Relaxed structures from a DFT study of the reaction H(g) + Cl* → HCl(g) (abstraction by a radical) at a surface C atom at a step's edge on otherwise H-covered 4H-SiC(0001) with bilayer steps

They can include metastable forms and reference structures, such as a clean host or a free molecule. Learned potentials proposed many of the starting structures, and made any amorphous part.

A slab (C80ClH63Si80), relaxed in r2SCAN+rVV10 with the first 96 atoms held:
224
Lattice="12.2996 0 0 0 21.3035 0 0 0 25" pbc="T T F"
H 0 1.775 6
H 3.075 1.775 6
H 6.15 1.775 6
H 9.225 1.775 6
H 1.537 4.438 6
H 4.612 4.438 6
H 7.687 4.438 6
H 10.762 4.438 6
H 0 7.101 6
H 3.075 7.101 6
H 6.15 7.101 6
H 9.225 7.101 6
H 1.537 9.764 6
H 4.612 9.764 6
H 7.687 9.764 6
H 10.762 9.764 6
H 0 12.427 6
H 3.075 12.427 6
H 6.15 12.427 6
H 9.225 12.427 6
H 1.537 15.09 6
H 4.612 15.09 6
H 7.687 15.09 6
H 10.762 15.09 6
H 0 17.753 6
H 3.075 17.753 6
H 6.15 17.753 6
H 9.225 17.753 6
H 1.537 20.416 6
H 4.612 20.416 6
H 7.687 20.416 6
H 10.762 20.416 6
C 0 1.775 7.08
C 3.075 1.775 7.08
C 6.15 1.775 7.08
C 9.225 1.775 7.08
C 1.537 4.438 7.08
C 4.612 4.438 7.08
C 7.687 4.438 7.08
C 10.762 4.438 7.08
C 0 7.101 7.08
C 3.075 7.101 7.08
C 6.15 7.101 7.08
C 9.225 7.101 7.08
C 1.537 9.764 7.08
C 4.612 9.764 7.08
C 7.687 9.764 7.08
C 10.762 9.764 7.08
C 0 12.427 7.08
C 3.075 12.427 7.08
C 6.15 12.427 7.08
C 9.225 12.427 7.08
C 1.537 15.09 7.08
C 4.612 15.09 7.08
C 7.687 15.09 7.08
C 10.762 15.09 7.08
C 0 17.753 7.08
C 3.075 17.753 7.08
C 6.15 17.753 7.08
C 9.225 17.753 7.08
C 1.537 20.416 7.08
C 4.612 20.416 7.08
C 7.687 20.416 7.08
C 10.762 20.416 7.08
Si 0 0 7.707
Si 3.075 0 7.707
Si 6.15 0 7.707
Si 9.225 0 7.707
Si 1.537 2.663 7.707
Si 4.612 2.663 7.707
Si 7.687 2.663 7.707
Si 10.762 2.663 7.707
Si 0 5.326 7.707
Si 3.075 5.326 7.707
Si 6.15 5.326 7.707
Si 9.225 5.326 7.707
Si 1.537 7.989 7.707
Si 4.612 7.989 7.707
Si 7.687 7.989 7.707
Si 10.762 7.989 7.707
Si 0 10.652 7.707
Si 3.075 10.652 7.707
Si 6.15 10.652 7.707
Si 9.225 10.652 7.707
Si 1.537 13.315 7.707
Si 4.612 13.315 7.707
Si 7.687 13.315 7.707
Si 10.762 13.315 7.707
Si 0 15.978 7.707
Si 3.075 15.978 7.707
Si 6.15 15.978 7.707
Si 9.225 15.978 7.707
Si 1.537 18.641 7.707
Si 4.612 18.641 7.707
Si 7.687 18.641 7.707
Si 10.762 18.641 7.707
C 0 0.004 9.545
C 3.075 0.004 9.546
C 6.15 0.004 9.546
C 9.225 0.004 9.545
C 1.538 2.646 9.578
C 4.612 2.645 9.578
C 7.687 2.646 9.578
C 10.762 2.647 9.578
C 0 5.295 9.601
C 3.076 5.293 9.599
C 6.149 5.293 9.599
C 9.225 5.295 9.601
C 1.538 7.967 9.604
C 4.612 7.976 9.619
C 7.686 7.967 9.604
C 10.762 7.967 9.603
C 0.002 10.643 9.612
C 9.223 10.643 9.612
C 3.074 10.653 9.622
C 6.151 10.653 9.622
C 1.527 13.328 9.578
C 4.612 13.323 9.598
C 7.698 13.328 9.578
C 10.762 13.32 9.595
C 3.074 15.995 9.6
C 6.151 15.995 9.6
C 9.226 15.997 9.599
C 12.298 15.997 9.599
C 1.537 18.676 9.649
C 4.612 18.675 9.649
C 7.688 18.676 9.649
C 10.762 18.677 9.649
Si 0 1.753 10.172
Si 3.075 1.752 10.172
Si 6.15 1.752 10.172
Si 9.225 1.753 10.172
Si 1.537 4.396 10.228
Si 4.612 4.395 10.228
Si 7.688 4.396 10.228
Si 10.762 4.397 10.23
Si 0 7.064 10.234
Si 3.072 7.06 10.233
Si 6.152 7.06 10.233
Si 9.225 7.064 10.234
Si 10.762 9.744 10.245
Si 0.001 12.431 10.204
Si 3.058 12.45 10.206
Si 6.166 12.45 10.206
Si 9.223 12.431 10.204
Si 1.534 15.101 10.21
Si 4.612 15.102 10.216
Si 7.69 15.101 10.21
Si 10.762 15.101 10.214
Si -0.001 17.772 10.244
Si 3.074 17.77 10.244
Si 6.15 17.771 10.244
Si 9.225 17.772 10.244
Si 1.539 9.743 10.252
Si 7.686 9.743 10.252
Si 4.612 9.765 10.255
Si 1.537 20.493 10.256
Si 4.612 20.493 10.256
Si 7.688 20.493 10.256
Si 10.762 20.494 10.255
H 0.01 12.467 11.695
H 2.974 12.54 11.679
H 6.251 12.539 11.679
H 9.214 12.467 11.695
H 1.534 15.084 11.7
H 4.613 15.098 11.706
H 7.691 15.084 11.7
H 10.762 15.093 11.704
H 0 17.737 11.736
H 3.074 17.736 11.736
H 6.151 17.736 11.736
H 9.225 17.737 11.736
C -0.001 1.58 12.047
C 3.074 1.579 12.047
C 6.15 1.58 12.047
C 9.226 1.58 12.047
C 1.535 4.28 12.115
C 4.612 4.279 12.115
C 7.69 4.281 12.115
C 10.762 4.287 12.117
C -0.001 6.985 12.122
C 3.07 6.961 12.116
C 6.155 6.962 12.116
C 9.226 6.985 12.121
C 1.544 9.621 12.129
C 7.681 9.621 12.129
C 10.762 9.631 12.121
C 4.612 9.575 12.161
Si 1.537 0.512 12.345
Si 4.612 0.512 12.346
Si 7.688 0.512 12.346
Si 10.762 0.511 12.345
H 10.762 10.644 12.547
H 1.562 10.63 12.565
H 7.663 10.63 12.565
Si 3.074 3.352 12.718
Si 6.151 3.352 12.718
Si 9.227 3.353 12.718
Si 12.298 3.353 12.718
Si 1.53 6.066 12.733
Si 4.612 6.065 12.733
Si 7.694 6.066 12.733
Si 10.762 6.078 12.734
Si 3.052 8.716 12.769
Si 6.173 8.716 12.769
Si 9.227 8.762 12.754
Si 12.298 8.762 12.754
Cl 4.612 11.117 13.157
H 1.537 21.194 13.697
H 4.612 21.194 13.697
H 7.688 21.195 13.697
H 10.763 21.192 13.696
H -0.001 3.344 14.209
H 3.074 3.345 14.208
H 6.151 3.345 14.208
H 9.225 3.344 14.209
H 1.535 6.079 14.224
H 4.613 6.083 14.223
H 7.69 6.08 14.224
H 10.762 6.086 14.226
H 9.23 8.762 14.244
H 12.294 8.762 14.244
H 3.076 8.716 14.254
H 6.149 8.716 14.254

A slab (C80H63Si80, net moment 1 μB), relaxed in r2SCAN+rVV10 with the first 96 atoms held:
223
Lattice="12.2996 0 0 0 21.3035 0 0 0 25" pbc="T T F"
H 0 1.775 6
H 3.075 1.775 6
H 6.15 1.775 6
H 9.225 1.775 6
H 1.537 4.438 6
H 4.612 4.438 6
H 7.687 4.438 6
H 10.762 4.438 6
H 0 7.101 6
H 3.075 7.101 6
H 6.15 7.101 6
H 9.225 7.101 6
H 1.537 9.764 6
H 4.612 9.764 6
H 7.687 9.764 6
H 10.762 9.764 6
H 0 12.427 6
H 3.075 12.427 6
H 6.15 12.427 6
H 9.225 12.427 6
H 1.537 15.09 6
H 4.612 15.09 6
H 7.687 15.09 6
H 10.762 15.09 6
H 0 17.753 6
H 3.075 17.753 6
H 6.15 17.753 6
H 9.225 17.753 6
H 1.537 20.416 6
H 4.612 20.416 6
H 7.687 20.416 6
H 10.762 20.416 6
C 0 1.775 7.08
C 3.075 1.775 7.08
C 6.15 1.775 7.08
C 9.225 1.775 7.08
C 1.537 4.438 7.08
C 4.612 4.438 7.08
C 7.687 4.438 7.08
C 10.762 4.438 7.08
C 0 7.101 7.08
C 3.075 7.101 7.08
C 6.15 7.101 7.08
C 9.225 7.101 7.08
C 1.537 9.764 7.08
C 4.612 9.764 7.08
C 7.687 9.764 7.08
C 10.762 9.764 7.08
C 0 12.427 7.08
C 3.075 12.427 7.08
C 6.15 12.427 7.08
C 9.225 12.427 7.08
C 1.537 15.09 7.08
C 4.612 15.09 7.08
C 7.687 15.09 7.08
C 10.762 15.09 7.08
C 0 17.753 7.08
C 3.075 17.753 7.08
C 6.15 17.753 7.08
C 9.225 17.753 7.08
C 1.537 20.416 7.08
C 4.612 20.416 7.08
C 7.687 20.416 7.08
C 10.762 20.416 7.08
Si 0 0 7.707
Si 3.075 0 7.707
Si 6.15 0 7.707
Si 9.225 0 7.707
Si 1.537 2.663 7.707
Si 4.612 2.663 7.707
Si 7.687 2.663 7.707
Si 10.762 2.663 7.707
Si 0 5.326 7.707
Si 3.075 5.326 7.707
Si 6.15 5.326 7.707
Si 9.225 5.326 7.707
Si 1.537 7.989 7.707
Si 4.612 7.989 7.707
Si 7.687 7.989 7.707
Si 10.762 7.989 7.707
Si 0 10.652 7.707
Si 3.075 10.652 7.707
Si 6.15 10.652 7.707
Si 9.225 10.652 7.707
Si 1.537 13.315 7.707
Si 4.612 13.315 7.707
Si 7.687 13.315 7.707
Si 10.762 13.315 7.707
Si 0 15.978 7.707
Si 3.075 15.978 7.707
Si 6.15 15.978 7.707
Si 9.225 15.978 7.707
Si 1.537 18.641 7.707
Si 4.612 18.641 7.707
Si 7.687 18.641 7.707
Si 10.762 18.641 7.707
C 0 0.006 9.546
C 3.075 0.007 9.546
C 6.15 0.007 9.546
C 9.225 0.006 9.546
C 1.537 2.65 9.578
C 7.688 2.65 9.578
C 10.762 2.65 9.578
C 4.612 2.651 9.579
C 0 5.297 9.601
C 3.075 5.298 9.602
C 6.15 5.298 9.602
C 9.225 5.297 9.601
C 1.537 7.969 9.604
C 4.612 7.962 9.598
C 7.687 7.969 9.604
C 10.762 7.969 9.603
C 0 10.645 9.609
C 3.073 10.646 9.606
C 6.152 10.646 9.606
C 9.225 10.645 9.609
C 1.538 13.32 9.596
C 4.612 13.32 9.596
C 7.687 13.32 9.596
C 10.762 13.321 9.595
C 0 15.994 9.6
C 3.075 15.994 9.6
C 6.15 15.994 9.6
C 9.225 15.994 9.6
C 1.538 18.677 9.649
C 4.612 18.677 9.649
C 7.687 18.677 9.649
C 10.762 18.677 9.649
Si 0 1.756 10.172
Si 3.075 1.757 10.172
Si 6.15 1.757 10.172
Si 9.225 1.756 10.172
Si 1.537 4.401 10.23
Si 4.612 4.402 10.231
Si 7.688 4.401 10.23
Si 10.762 4.401 10.23
Si 0 7.067 10.234
Si 3.074 7.067 10.237
Si 6.151 7.068 10.238
Si 9.225 7.067 10.234
Si 1.537 9.745 10.244
Si 7.687 9.745 10.245
Si 10.762 9.745 10.243
Si 4.612 9.754 10.23
Si 0 12.429 10.206
Si 3.076 12.428 10.211
Si 6.149 12.428 10.211
Si 9.225 12.429 10.206
Si 1.538 15.1 10.214
Si 4.612 15.1 10.214
Si 7.687 15.1 10.214
Si 10.762 15.101 10.214
Si 0 17.771 10.245
Si 3.075 17.772 10.245
Si 6.15 17.772 10.245
Si 9.225 17.772 10.244
Si 1.538 20.497 10.258
Si 4.612 20.497 10.258
Si 7.687 20.497 10.257
Si 10.762 20.496 10.257
H 3.081 12.45 11.703
H 6.144 12.45 11.703
H 9.226 12.463 11.698
H 12.298 12.463 11.698
H 1.537 15.094 11.705
H 4.613 15.094 11.705
H 7.687 15.094 11.705
H 10.762 15.093 11.704
H 0 17.735 11.736
H 3.075 17.735 11.736
H 6.15 17.736 11.736
H 9.224 17.736 11.736
C 0 1.587 12.048
C 3.075 1.589 12.048
C 6.15 1.589 12.048
C 9.225 1.587 12.048
C 1.536 4.292 12.118
C 4.612 4.297 12.119
C 7.689 4.293 12.118
C 10.762 4.294 12.117
C -0.001 6.993 12.122
C 3.069 6.989 12.127
C 6.156 6.989 12.127
C 9.226 6.993 12.122
C 4.613 9.499 12.059
C 1.532 9.642 12.12
C 7.693 9.643 12.12
C 10.762 9.637 12.119
Si 1.538 0.52 12.347
Si 4.612 0.52 12.347
Si 7.687 0.52 12.347
Si 10.762 0.518 12.347
H 1.527 10.657 12.542
H 7.698 10.657 12.542
H 10.762 10.652 12.541
Si -0.001 3.362 12.72
Si 3.075 3.364 12.72
Si 6.15 3.365 12.72
Si 9.226 3.362 12.719
Si 1.532 6.082 12.738
Si 4.612 6.089 12.739
Si 7.693 6.083 12.738
Si 10.762 6.086 12.735
Si 3.064 8.78 12.76
Si 6.162 8.78 12.76
Si 9.227 8.77 12.75
Si 12.298 8.77 12.75
H 1.538 21.204 13.699
H 4.612 21.204 13.698
H 7.687 21.204 13.699
H 10.762 21.201 13.698
H 9.225 3.349 14.21
H -0.001 3.35 14.21
H 3.075 3.352 14.21
H 6.151 3.352 14.21
H 1.529 6.09 14.229
H 4.613 6.095 14.23
H 7.697 6.09 14.229
H 10.762 6.093 14.226
H 3.078 8.789 14.249
H 6.147 8.789 14.249
H 9.227 8.773 14.241
H 12.298 8.772 14.241
